Relaxed surfaces of Na3Al14Ge2 (I4/mmm)

Miller indices refer to the conventional cell with roughly a = 4.0 Å, c = 43.4 Å. A slab's termination, or an adsorbate's site, needn't be the most stable one. Unless it was free, the lattice is the bulk crystal's, which may come from another functional.

A (001) slab (14 Al, 2 Ge and 3 Na atoms), relaxed in r2SCAN+rVV10 with the first 12 atoms held:
19
Lattice="4.0224 0 0 0 4.0224 0 0 0 34.3318" pbc="T T F"
Al 0 0 12.074
Al 2.011 2.011 12.171
Al 2.011 0 14.096
Al 0 2.011 14.096
Al 0 0 16.054
Al 2.011 2.011 16.071
Al 2.011 0 18.029
Al 0 2.011 18.029
Al 0 0 19.953
Al 2.011 2.011 20.05
Al 2.011 0 22.004
Al 0 2.011 22.004
Na 0 0 7.389
Ge 2.011 2.011 8.415
Al 2.011 0 10.104
Al 0 2.011 10.104
Ge 0 0 23.696
Na 2.011 2.011 24.694
Na 0 0 26.956

A (118) slab (70 Al, 10 Ge and 15 Na atoms), relaxed in r2SCAN+rVV10 with the first 35 atoms held:
95
Lattice="5.6885 0 0 2.8442 24.5184 0 0 0 27.8902" pbc="T T F"
Al 1.422 3.258 11.773
Al 4.266 3.258 11.773
Al 5.688 0.808 12.095
Al 2.844 0.894 12.14
Ge 5.688 13.744 12.449
Na 5.688 19.875 12.45
Al 4.266 22.936 12.448
Al 7.111 22.936 12.448
Al 1.422 11.583 12.923
Al 4.266 11.583 12.923
Na 2.844 14.644 12.921
Ge 2.844 20.776 12.922
Al 2.844 9.107 13.231
Al 5.688 9.193 13.276
Al 1.422 6.743 13.598
Al 4.266 6.743 13.598
Al 2.844 4.348 13.949
Al 5.688 4.333 13.941
Na 5.688 16.6 13.945
Al 1.422 1.939 14.292
Al 4.266 1.939 14.292
Al 5.688 24.006 14.614
Al 2.844 24.093 14.659
Ge 2.844 12.424 14.968
Na 2.844 18.555 14.969
Al 4.266 21.616 14.967
Al 7.111 21.616 14.967
Al 1.422 10.264 15.442
Al 4.266 10.264 15.442
Na 5.688 13.325 15.44
Ge 5.688 19.456 15.441
Al 5.688 7.787 15.75
Al 2.844 7.873 15.796
Al 1.422 5.423 16.117
Al 4.266 5.423 16.117
Na 2.844 16.231 6.117
Ge 5.688 15.936 7.102
Al 4.261 14.039 7.905
Al 7.115 14.04 7.905
Al 2.844 11.64 8.207
Al 5.689 11.702 8.323
Na 5.688 18.807 8.439
Al 1.431 9.289 8.541
Al 4.258 9.288 8.542
Al 5.689 6.942 8.842
Al 2.845 6.932 8.902
Al 1.42 4.575 9.203
Al 4.27 4.575 9.203
Al 2.844 2.206 9.568
Al 5.689 2.227 9.554
Na 2.843 21.398 9.81
Ge 2.844 14.97 9.908
Al 4.237 24.392 9.932
Al 7.138 24.39 9.932
Na 5.688 15.882 10.238
Ge 5.687 22.234 10.173
Al 4.257 12.862 10.457
Al 7.12 12.863 10.457
Al 5.689 10.384 10.73
Al 2.845 10.471 10.764
Al 1.418 8.03 11.077
Al 4.27 8.031 11.078
Na 2.843 17.903 11.219
Al 2.844 5.638 11.446
Al 5.689 5.652 11.423
Al 5.689 3.043 16.444
Al 2.844 3.029 16.467
Na 2.846 15.297 16.671
Al 1.426 0.651 16.813
Al 4.262 0.65 16.813
Al 2.844 22.729 17.126
Al 5.688 22.816 17.16
Al 4.257 20.337 17.433
Al 7.119 20.337 17.433
Ge 5.69 10.966 17.717
Na 5.689 17.318 17.652
Al 1.451 8.808 17.958
Al 4.239 8.809 17.958
Ge 2.845 18.23 17.983
Na 2.845 11.802 18.08
Al 2.844 6.454 18.336
Al 5.689 6.475 18.323
Al 1.425 4.106 18.687
Al 4.263 4.106 18.687
Al 2.844 1.739 19.048
Al 5.688 1.749 18.988
Al 4.258 23.911 19.349
Al 7.119 23.911 19.349
Na 5.689 14.393 19.451
Al 5.688 21.498 19.567
Al 2.844 21.559 19.683
Al 4.262 19.16 19.985
Al 7.116 19.16 19.985
Ge 5.689 17.264 20.788
Na 2.845 16.969 21.773

A (101) slab (42 Al, 6 Ge and 9 Na atoms), relaxed in r2SCAN+rVV10:
57
Lattice="4.0224 0 0 -2.0112 21.812 0 0 0 26.4286" pbc="T T F"
Na 0.01 2.986 6.818
Al 2.02 5.253 7.56
Al 0.007 7.041 7.834
Al 2.015 8.984 8.013
Al 0.001 10.938 8.261
Al 2.009 12.875 8.47
Al -0.006 14.805 8.688
Al 2 16.744 8.843
Ge -0.011 18.276 8.846
Na -0.002 21.437 8.862
Ge 2.024 3.07 9.133
Al 0.011 4.742 9.529
Al 2.018 6.8 9.833
Al 0.004 8.726 10.027
Al 2.012 10.692 10.263
Al -0.002 12.661 10.468
Al 2.004 14.672 10.693
Al -0.011 16.665 10.904
Na 2.002 19.235 10.993
Na 0.012 1.822 11.121
Al 2.022 4.45 11.498
Al 0.008 6.408 11.767
Al 2.014 8.468 12.011
Al 0.001 10.448 12.23
Al 2.007 12.458 12.451
Al -0.008 14.41 12.667
Al 2.001 16.456 12.895
Ge -0.013 18.129 13.101
Na 0 21.256 13.214
Ge 2.024 2.57 13.328
Al 0.011 4.243 13.533
Al 2.019 6.289 13.762
Al 0.004 8.241 13.978
Al 2.01 10.252 14.199
Al -0.003 12.231 14.418
Al 2.003 14.292 14.661
Al -0.011 16.25 14.931
Na 1.999 18.877 15.308
Na 0.009 1.464 15.435
Al 2.022 4.035 15.524
Al 0.007 6.027 15.736
Al 2.013 8.038 15.96
Al -0.001 10.007 16.166
Al 2.007 11.973 16.402
Al -0.007 13.899 16.595
Al 2.001 15.958 16.9
Ge -0.013 17.63 17.296
Ge 2.023 2.423 17.582
Al 0.011 3.955 17.585
Na 0.002 21.074 17.567
Al 2.017 5.895 17.741
Al 0.002 7.824 17.958
Al 2.01 9.762 18.167
Al -0.004 11.716 18.416
Al 2.004 13.658 18.594
Al -0.009 15.446 18.869
Na 2.001 17.713 19.611

A (116) slab (56 Al, 8 Ge and 12 Na atoms), relaxed in r2SCAN+rVV10 with the first 30 atoms held:
76
Lattice="5.6885 0 0 0 23.335 0 0 0 25.2675" pbc="T T F"
Al 1.422 6.717 10.665
Al 4.266 6.717 10.665
Al 1.422 15.118 10.909
Al 4.266 15.118 10.909
Al 0 4.316 11.249
Al 2.844 4.406 11.285
Na 0 20.215 11.384
Al 2.844 12.689 11.483
Al 0 12.779 11.519
Al 1.422 1.977 11.859
Al 4.266 1.977 11.859
Al 1.422 10.378 12.103
Al 4.266 10.378 12.103
Na 2.844 22.269 12.191
Ge 0 23.216 12.563
Al 0 8.019 12.705
Al 2.844 8.035 12.711
Ge 2.844 16.174 12.852
Na 0 17.121 13.224
Al 1.422 5.677 13.312
Al 4.266 5.677 13.312
Al 1.422 14.077 13.557
Al 4.266 14.077 13.557
Al 2.844 3.276 13.897
Al 0 3.366 13.932
Na 2.844 19.175 14.031
Al 0 11.649 14.13
Al 2.844 11.739 14.166
Al 1.422 0.937 14.506
Al 4.266 0.937 14.506
Na 0 17.893 6.148
Ge 2.844 17.802 7.232
Al 0 9.896 7.444
Al 2.844 9.909 7.458
Al 1.429 7.614 7.996
Al 4.259 7.614 7.996
Al 1.407 16.052 8.29
Al 4.281 16.052 8.29
Na 2.844 20.755 8.343
Al 2.844 5.335 8.585
Al 0 5.358 8.589
Al 0 13.699 8.829
Al 2.844 13.754 8.917
Al 1.4 3.102 9.227
Al 4.288 3.102 9.227
Al 1.414 11.392 9.38
Al 4.274 11.392 9.38
Na 0 0.112 9.451
Ge 2.844 0.984 9.735
Al 0 9.047 10.057
Al 2.844 9.046 10.073
Ge 0 17.186 10.188
Na 2.844 18.098 10.421
Al 1.421 9.346 14.754
Al 4.267 9.346 14.754
Na 0 21.303 15.005
Ge 2.844 22.222 15.255
Al 0 6.981 15.436
Al 2.844 6.986 15.427
Ge 0 15.111 15.645
Al 1.423 4.684 15.97
Al 4.265 4.684 15.97
Na 2.844 15.972 15.967
Al 1.455 13.012 16.19
Al 4.234 13.012 16.19
Al 0 2.324 16.494
Al 2.844 2.381 16.572
Al 2.844 10.744 16.829
Al 0 10.789 16.809
Na 0 18.631 17.058
Al 1.436 0.036 17.153
Al 4.253 0.036 17.153
Al 1.407 8.459 17.362
Al 4.282 8.459 17.362
Ge 0 21.591 18.158
Na 2.844 21.429 19.201

A (112) slab (56 Al, 8 Ge and 12 Na atoms), relaxed in r2SCAN+rVV10 with the first 29 atoms held:
76
Lattice="5.6885 0 0 0 21.9045 0 0 0 25.7478" pbc="T T F"
Na 0 1.45 10.935
Al 1.422 12.164 10.904
Al 4.266 12.164 10.904
Ge 2.844 2.458 11.067
Al 1.422 16.105 11.42
Al 4.266 16.105 11.42
Al 0 6.075 11.541
Al 2.844 6.171 11.554
Al 0 10.02 12.058
Al 2.844 10.037 12.06
Al 0 13.887 12.564
Al 2.844 13.983 12.577
Al 1.422 3.953 12.697
Al 4.266 3.953 12.697
Ge 0 17.6 13.05
Al 1.422 7.894 13.214
Al 4.266 7.894 13.214
Na 2.844 18.608 13.182
Na 0 20.797 13.469
Al 1.422 11.794 13.724
Al 4.266 11.794 13.724
Na 2.844 1.081 13.756
Ge 0 2.089 13.888
Al 1.422 15.735 14.24
Al 4.266 15.735 14.24
Al 2.844 5.705 14.361
Al 0 5.802 14.374
Al 0 9.668 14.88
Al 2.844 9.651 14.878
Na 2.844 17.513 6.041
Ge 0 17.813 7.125
Na 0 20.81 7.425
Al 1.428 8.542 7.621
Al 4.26 8.542 7.621
Na 2.844 2.607 7.681
Ge 0 3.903 7.917
Al 1.415 12.474 8.159
Al 4.273 12.474 8.159
Al 0 6.408 8.612
Al 1.44 16.485 8.663
Al 4.249 16.485 8.663
Al 2.844 6.47 8.789
Al 0 10.348 9.192
Al 2.844 10.328 9.201
Al 2.844 14.302 9.657
Al 0 14.36 9.747
Al 1.453 4.343 9.932
Al 4.236 4.343 9.932
Na 0 18.936 10.238
Na 2.844 21.199 10.236
Ge 2.844 17.995 10.271
Al 1.409 8.233 10.398
Al 4.28 8.233 10.398
Al 2.844 13.531 15.368
Al 0 13.581 15.353
Al 1.455 3.55 15.504
Al 4.234 3.55 15.504
Ge 2.844 17.253 15.98
Al 1.431 7.53 16.075
Al 4.258 7.53 16.075
Na 0 18.197 16.105
Na 2.844 20.44 16.539
Al 1.432 11.443 16.598
Al 4.256 11.443 16.598
Na 0 0.815 16.761
Ge 2.844 1.724 16.832
Al 1.398 15.345 17.013
Al 4.29 15.345 17.013
Al 0 5.374 17.05
Al 2.844 5.439 17.182
Al 0 9.324 17.632
Al 2.844 9.301 17.64
Al 2.844 13.318 18.124
Al 0 13.28 18.164
Al 1.409 3.422 18.317
Al 4.279 3.422 18.317

A (118) slab (70 Al, 10 Ge and 15 Na atoms), relaxed in r2SCAN+rVV10 with the first 35 atoms held:
95
Lattice="5.6885 0 0 2.8442 24.5184 0 0 0 26.9464" pbc="T T F"
Al 1.422 4.578 11.301
Al 4.266 4.578 11.301
Al 2.844 2.128 11.623
Al 5.688 2.214 11.668
Ge 2.844 15.063 11.977
Na 2.844 21.195 11.978
Al 4.266 24.256 11.976
Al 7.111 24.256 11.976
Na 5.688 15.964 12.449
Ge 5.688 22.095 12.45
Al 4.266 12.903 12.451
Al 7.111 12.903 12.451
Al 5.688 10.427 12.759
Al 2.844 10.513 12.804
Al 1.422 8.062 13.126
Al 4.266 8.062 13.126
Al 2.844 5.653 13.469
Al 5.688 5.668 13.477
Na 2.844 17.92 13.473
Al 1.422 3.258 13.82
Al 4.266 3.258 13.82
Al 5.688 0.808 14.142
Al 2.844 0.894 14.187
Ge 5.688 13.744 14.497
Na 5.688 19.875 14.497
Al 4.266 22.936 14.496
Al 7.111 22.936 14.496
Al 1.422 11.583 14.97
Al 4.266 11.583 14.97
Na 2.844 14.644 14.968
Ge 2.844 20.776 14.969
Al 2.844 9.107 15.279
Al 5.688 9.193 15.324
Al 1.422 6.743 15.646
Al 4.266 6.743 15.646
Na 5.688 18.156 7.038
Al 4.28 15.205 7.291
Al 7.097 15.205 7.291
Ge 2.844 1.632 7.476
Al 5.688 12.892 7.743
Al 2.844 12.955 7.883
Al 1.426 10.567 8.054
Al 4.263 10.567 8.054
Na 2.844 20.829 8.338
Al 5.688 8.244 8.433
Al 2.844 8.257 8.387
Al 1.429 5.911 8.737
Al 4.26 5.911 8.737
Al 2.844 3.629 9.036
Al 5.688 3.571 9.127
Na 5.688 22.854 9.175
Ge 5.688 16.27 9.356
Al 1.362 1.157 9.463
Al 4.327 1.157 9.463
Na 2.844 17.211 9.651
Ge 2.844 23.499 9.855
Al 4.28 14.176 9.958
Al 7.097 14.176 9.958
Al 2.844 11.699 10.273
Al 5.688 11.807 10.291
Al 1.419 9.353 10.608
Al 4.269 9.353 10.608
Na 5.688 19.285 10.652
Al 2.844 6.979 10.948
Al 5.688 6.948 10.972
Al 5.688 4.342 15.998
Al 2.844 4.373 15.974
Al 1.425 1.967 16.339
Al 4.264 1.967 16.339
Na 5.688 16.554 16.294
Al 5.688 24.033 16.655
Al 2.844 24.14 16.674
Al 4.28 21.663 16.989
Al 7.097 21.663 16.989
Ge 2.844 12.34 17.092
Na 2.844 18.628 17.296
Al 1.483 10.164 17.483
Al 4.206 10.164 17.483
Ge 5.688 19.569 17.591
Al 2.844 7.75 17.819
Na 5.688 12.985 17.772
Al 5.688 7.691 17.91
Al 1.415 5.41 18.209
Al 4.273 5.41 18.209
Al 2.844 3.076 18.514
Al 5.688 3.063 18.559
Na 2.844 15.011 18.609
Al 1.418 0.754 18.893
Al 4.27 0.754 18.893
Al 2.844 22.884 19.064
Al 5.688 22.947 19.204
Ge 5.688 9.689 19.47
Al 4.28 20.634 19.655
Al 7.097 20.634 19.655
Na 5.688 17.683 19.909

A (114) slab (56 Al, 8 Ge and 12 Na atoms), relaxed in r2SCAN+rVV10 with the first 37 atoms held:
76
Lattice="5.6885 0 0 2.8442 22.4516 0 0 0 28.4082" pbc="T T F"
Ge 5.688 0.957 11.795
Al 1.422 6.801 11.856
Al 4.266 6.801 11.856
Al 5.688 12.828 11.964
Al 2.844 12.922 11.989
Al 2.844 4.485 12.719
Al 5.688 4.579 12.744
Al 1.422 10.606 12.852
Al 4.266 10.606 12.852
Ge 5.688 16.45 12.913
Na 2.844 17.434 13.171
Al 1.422 2.235 13.6
Al 4.266 2.235 13.6
Al 2.844 8.335 13.728
Al 5.688 8.352 13.732
Na 5.688 19.569 13.73
Al 4.266 14.451 13.859
Al 7.111 14.451 13.859
Na 2.844 21.704 14.289
Ge 2.844 0.236 14.547
Al 1.422 6.081 14.607
Al 4.266 6.081 14.607
Al 2.844 12.107 14.716
Al 5.688 12.201 14.74
Al 5.688 3.765 15.471
Al 2.844 3.859 15.495
Al 1.422 9.885 15.604
Al 4.266 9.885 15.604
Ge 2.844 15.729 15.664
Na 5.688 16.713 15.922
Al 1.422 1.515 16.352
Al 4.266 1.515 16.352
Al 2.844 7.631 16.483
Al 5.688 7.614 16.479
Na 2.844 18.848 16.481
Al 4.266 13.731 16.611
Al 7.111 13.731 16.611
Na 2.842 17.419 6.199
Ge 5.687 17.086 6.987
Na 2.843 2.854 8.178
Al 4.256 15.615 8.369
Al 7.117 15.615 8.369
Na 5.687 5.636 9.258
Al 2.843 13.413 9.252
Al 5.687 13.481 9.349
Na 5.687 18.071 9.988
Ge 2.843 5.13 10.133
Al 1.426 11.216 10.127
Al 4.262 11.216 10.127
Ge 2.842 17.075 10.072
Na 2.843 20.296 10.796
Al 1.383 3.001 10.896
Al 4.306 3.002 10.896
Al 2.845 9.014 10.993
Al 5.688 9.009 10.954
Al 4.261 15.166 11.139
Al 7.114 15.166 11.139
Na 2.844 0.11 11.418
Na 5.687 21.041 17.233
Al 1.42 5.433 17.351
Al 4.268 5.433 17.351
Al 2.844 11.524 17.486
Al 5.688 11.484 17.492
Ge 2.843 21.954 17.457
Al 2.844 3.146 18.125
Al 5.688 3.203 18.198
Al 1.428 9.275 18.363
Al 4.26 9.275 18.362
Al 1.447 0.95 19.093
Al 4.24 0.95 19.093
Al 2.844 7.072 19.245
Al 5.688 7.071 19.253
Al 1.417 4.841 20.047
Al 4.272 4.841 20.048
Al 5.688 2.539 20.863
Al 2.844 2.59 20.857

A (114) slab (56 Al, 8 Ge and 12 Na atoms), relaxed in r2SCAN+rVV10 with the first 28 atoms held:
76
Lattice="5.6885 0 0 2.8442 22.4516 0 0 0 25.0951" pbc="T T F"
Na 2.844 18.875 10.613
Al 1.422 3.677 11.042
Al 4.266 3.677 11.042
Al 2.844 9.776 11.17
Al 5.688 9.793 11.174
Na 5.688 21.01 11.172
Al 4.266 15.892 11.302
Al 7.111 15.892 11.302
Na 5.688 0.694 11.731
Ge 2.844 1.678 11.989
Al 1.422 7.522 12.049
Al 4.266 7.522 12.049
Al 2.844 13.548 12.158
Al 5.688 13.642 12.182
Al 5.688 5.206 12.913
Al 2.844 5.3 12.937
Al 4.266 11.327 13.046
Al 7.111 11.327 13.046
Ge 2.844 17.171 13.106
Na 5.688 18.154 13.364
Al 1.422 2.956 13.794
Al 4.266 2.956 13.794
Al 2.844 9.072 13.925
Al 5.688 9.056 13.921
Na 2.844 20.29 13.923
Al 4.266 15.172 14.053
Al 7.111 15.172 14.053
Na 5.688 22.425 14.483
Na 5.69 18.319 6.362
Ge 2.846 18.322 7.443
Al 2.844 6.608 7.468
Al 5.688 6.576 7.501
Al 4.256 12.664 7.606
Al 7.122 12.664 7.606
Na 2.845 21.346 8.156
Al 1.453 4.397 8.328
Al 4.234 4.397 8.329
Al 2.845 10.445 8.437
Al 5.689 10.436 8.399
Al 4.282 16.646 8.63
Al 7.098 16.645 8.629
Na 2.843 1.504 8.88
Ge 5.687 2.371 9.092
Al 1.412 8.241 9.25
Al 4.277 8.241 9.251
Al 5.689 14.328 9.302
Al 2.845 14.372 9.417
Al 2.844 5.946 10.2
Al 5.688 5.99 10.196
Al 4.277 12.05 10.292
Al 7.099 12.051 10.292
Ge 5.691 17.915 10.428
Ge 5.686 0.933 14.667
Al 1.411 6.798 14.803
Al 4.278 6.798 14.803
Al 2.844 12.903 14.895
Al 5.689 12.858 14.899
Al 2.843 4.476 15.678
Al 5.688 4.521 15.794
Al 1.411 10.608 15.845
Al 4.276 10.608 15.845
Ge 5.69 16.477 16.003
Na 2.845 17.345 16.215
Al 1.406 2.202 16.465
Al 4.279 2.203 16.466
Al 2.844 8.403 16.658
Al 5.688 8.412 16.696
Al 4.235 14.452 16.768
Al 7.143 14.452 16.766
Na 5.688 19.954 16.939
Al 1.433 6.184 17.489
Al 4.255 6.184 17.489
Al 2.844 12.241 17.627
Al 5.689 12.273 17.595
Ge 2.843 0.526 17.652
Na 5.687 0.529 18.733

A (116) slab (56 Al, 8 Ge and 12 Na atoms), relaxed in r2SCAN+rVV10 with the first 28 atoms held:
76
Lattice="5.6885 0 0 0 23.335 0 0 0 25.4028" pbc="T T F"
Al 1.422 11.997 10.903
Al 4.266 11.997 10.903
Al 2.844 1.196 11.243
Al 0 1.286 11.279
Na 2.844 17.095 11.378
Al 0 9.569 11.477
Al 2.844 9.659 11.512
Al 1.422 22.192 11.852
Al 4.266 22.192 11.852
Al 1.422 7.258 12.097
Al 4.266 7.258 12.097
Na 0 19.149 12.185
Ge 2.844 20.096 12.557
Al 0 4.915 12.705
Al 2.844 4.899 12.698
Ge 0 13.054 12.846
Na 2.844 14 13.218
Al 1.422 2.557 13.306
Al 4.266 2.557 13.306
Al 1.422 10.957 13.55
Al 4.266 10.957 13.55
Al 0 0.155 13.89
Al 2.844 0.246 13.926
Na 0 16.055 14.025
Al 2.844 8.529 14.124
Al 0 8.619 14.16
Al 1.422 21.152 14.5
Al 4.266 21.152 14.5
Na 2.844 14.877 6.225
Ge 0 14.73 7.27
Al 0 6.791 7.546
Al 1.443 4.591 8.034
Al 4.245 4.591 8.034
Al 1.428 12.937 8.269
Al 4.261 12.937 8.269
Na 0 17.665 8.364
Al 0 2.277 8.578
Al 2.844 2.281 8.573
Al 2.844 10.59 8.824
Al 0 10.641 8.917
Al 1.442 0.017 9.202
Al 4.246 0.017 9.202
Al 1.446 8.247 9.356
Al 4.242 8.247 9.356
Na 2.844 20.353 9.441
Ge 0 21.233 9.728
Al 0 5.912 10.119
Al 2.844 5.952 10.051
Ge 2.844 14.062 10.173
Na 0 14.979 10.425
Al 1.429 3.589 10.682
Al 4.259 3.589 10.682
Al 1.415 6.226 14.721
Al 4.274 6.226 14.721
Na 2.844 18.171 14.978
Ge 0 19.088 15.23
Al 2.844 3.902 15.284
Al 0 3.863 15.352
Ge 2.844 11.916 15.675
Al 1.398 1.568 16.047
Al 4.29 1.568 16.047
Na 0 12.797 15.962
Al 1.402 9.798 16.201
Al 4.286 9.798 16.201
Al 2.844 22.509 16.486
Al 0 22.56 16.578
Al 0 7.533 16.829
Al 2.844 7.538 16.825
Na 2.844 15.485 17.039
Al 1.416 20.213 17.134
Al 4.272 20.213 17.134
Al 1.401 5.223 17.369
Al 4.287 5.223 17.369
Al 2.844 3.024 17.856
Ge 2.844 18.419 18.133
Na 0 18.273 19.178

A (103) slab (42 Al, 6 Ge and 9 Na atoms), relaxed in r2SCAN+rVV10 with the first 27 atoms held:
57
Lattice="4.0224 0 0 -2.0112 22.5415 0 0 0 28.5964" pbc="T T F"
Al 0 2.047 11.739
Na 2.011 17.185 11.77
Al 2.011 10.205 11.918
Al 2.011 4.023 12.288
Al 0 12.059 12.433
Al 0 5.877 12.803
Al 2.011 14.035 12.982
Na 2.011 21.438 12.951
Al 2.011 7.78 13.332
Ge 0 15.667 13.435
Al 2.011 1.509 13.677
Al 0 9.667 13.856
Al 0 3.391 14.2
Na 0 18.773 14.298
Al 2.011 11.614 14.397
Al 2.011 5.338 14.741
Al 0 13.496 14.92
Ge 0 21.88 15.161
Al 0 7.225 15.265
Al 0 0.97 15.615
Na 2.011 16.108 15.645
Al 2.011 9.128 15.793
Al 2.011 2.946 16.163
Al 0 10.982 16.309
Al 0 4.8 16.678
Na 2.011 20.362 16.827
Al 2.011 12.958 16.857
Ge 2.012 2.023 7.28
Al 0 3.376 7.882
Al 2.011 5.151 8.431
Na 0 0.245 8.744
Al 0 6.993 8.94
Al 2.012 8.869 9.467
Al 2.011 2.626 9.815
Al 0 10.758 9.95
Al 0 4.53 10.367
Al 2.011 12.659 10.54
Na 0 20.004 10.479
Al 2.011 6.452 10.878
Al 0 14.469 11.033
Ge 2.013 0.434 11.213
Al 0 8.326 11.415
Al 2.011 6.679 17.181
Ge -0.001 14.571 17.384
Al 2.012 0.536 17.564
Al 0 8.554 17.718
Al 0 2.346 18.057
Na 0 17.543 18.117
Al 2.011 10.475 18.229
Al 2.011 4.247 18.646
Al 0 12.379 18.782
Al 0 6.136 19.129
Al 2.011 8.013 19.656
Na 2.011 14.76 19.853
Al 0 9.854 20.165
Al 2.011 11.629 20.714
Ge -0.001 12.982 21.317

A (110) slab (56 Al, 8 Ge and 12 Na atoms), relaxed in r2SCAN+rVV10 with the first 38 atoms held:
76
Lattice="5.6885 0 0 -2.8442 21.719 0 0 0 24.7748" pbc="T T F"
Al 1.422 4.918 10.254
Al 4.266 4.918 10.254
Al 1.422 8.893 10.254
Al 4.266 8.893 10.254
Al -1.422 12.826 10.254
Al 1.422 12.826 10.254
Al -1.422 16.801 10.254
Al 1.422 16.801 10.254
Na 0 0 11.676
Na 2.844 2.207 11.676
Ge 0 3.224 11.676
Al 2.844 6.872 11.676
Al 0 6.969 11.676
Al 0 10.868 11.676
Al 2.844 10.851 11.676
Al 0 14.848 11.676
Al 2.844 14.75 11.676
Ge 2.844 18.495 11.676
Na 0 19.512 11.676
Al 1.422 4.918 13.098
Al 4.266 4.918 13.098
Al 1.422 8.893 13.098
Al 4.266 8.893 13.098
Al -1.422 12.826 13.098
Al 1.422 12.826 13.098
Al -1.422 16.801 13.098
Al 1.422 16.801 13.098
Na 2.844 0 14.521
Na 0 2.207 14.521
Ge 2.844 3.224 14.521
Al 0 6.872 14.521
Al 2.844 6.969 14.521
Al 0 10.851 14.521
Al 2.844 10.868 14.521
Al 0 14.75 14.521
Al 2.844 14.848 14.521
Ge 0 18.495 14.521
Na 2.844 19.512 14.521
Al 1.402 4.988 7.473
Al 4.285 4.988 7.473
Al 1.408 8.886 7.48
Al 4.282 8.884 7.479
Al -1.438 12.835 7.479
Al 1.437 12.833 7.48
Al -1.441 16.731 7.473
Al 1.442 16.731 7.473
Na 2.844 0 8.613
Na 0 2.301 8.697
Ge 2.844 3.166 8.74
Ge 0 18.553 8.74
Na 2.844 19.418 8.697
Al 2.844 6.921 8.767
Al 0.001 10.857 8.818
Al 2.844 10.862 8.818
Al 0 14.798 8.767
Al 0 6.883 8.88
Al 2.844 14.836 8.88
Al 1.455 4.922 15.895
Al 4.233 4.922 15.895
Al -1.389 16.797 15.895
Al 1.389 16.797 15.895
Al 1.407 8.868 16.008
Al 4.28 8.869 16.008
Al -1.436 12.85 16.008
Al 1.437 12.851 16.008
Al 2.844 6.933 17.288
Al 0 10.848 17.312
Al 2.844 10.871 17.312
Al 0 14.786 17.288
Al 0 6.819 17.37
Al 2.844 14.9 17.37
Na 0 0 17.457
Ge -0.001 4.189 17.82
Ge 2.845 17.53 17.82
Na 2.843 3.054 18.021
Na 0.001 18.665 18.021
